Relaxed structures from a DFT study of the gas-phase protolysis ScCp3 + HCl → ScCp2Cl + CpH

They can include metastable forms and fragments. Learned potentials proposed many of the starting structures.

The products' complex (15 C, 1 Cl, 16 H and 1 Sc atoms, singlet), relaxed in ωB97X-D3(BJ):
33
pbc="F F F"
Sc -0.682 -0.442 0.412
C 1.233 2.111 -2.585
H 1.172 3.105 -3.034
C 2.072 1.729 -1.6
H 2.819 2.353 -1.105
C 1.82 0.311 -1.282
H 2.387 -0.265 -0.548
C 0.83 -0.156 -2.083
H 0.458 -1.18 -2.149
C 0.359 0.955 -2.981
H 0.479 0.688 -4.046
C -0.731 2.009 0.375
H -0.609 2.513 -0.583
C 0.319 1.641 1.263
H 1.381 1.835 1.116
C -0.258 0.996 2.376
H 0.283 0.59 3.23
C -1.662 0.94 2.173
H -2.392 0.491 2.848
C -1.951 1.594 0.949
H -2.936 1.695 0.496
C -1.295 -2.679 1.206
H -2.358 -2.901 1.296
C -0.472 -2.102 2.202
H -0.786 -1.824 3.207
C 0.826 -1.934 1.657
H 1.69 -1.511 2.172
C 0.805 -2.434 0.33
H 1.653 -2.471 -0.355
C -0.503 -2.889 0.05
H -0.859 -3.292 -0.897
Cl -2.374 -0.631 -1.275
H -0.717 1.157 -2.835
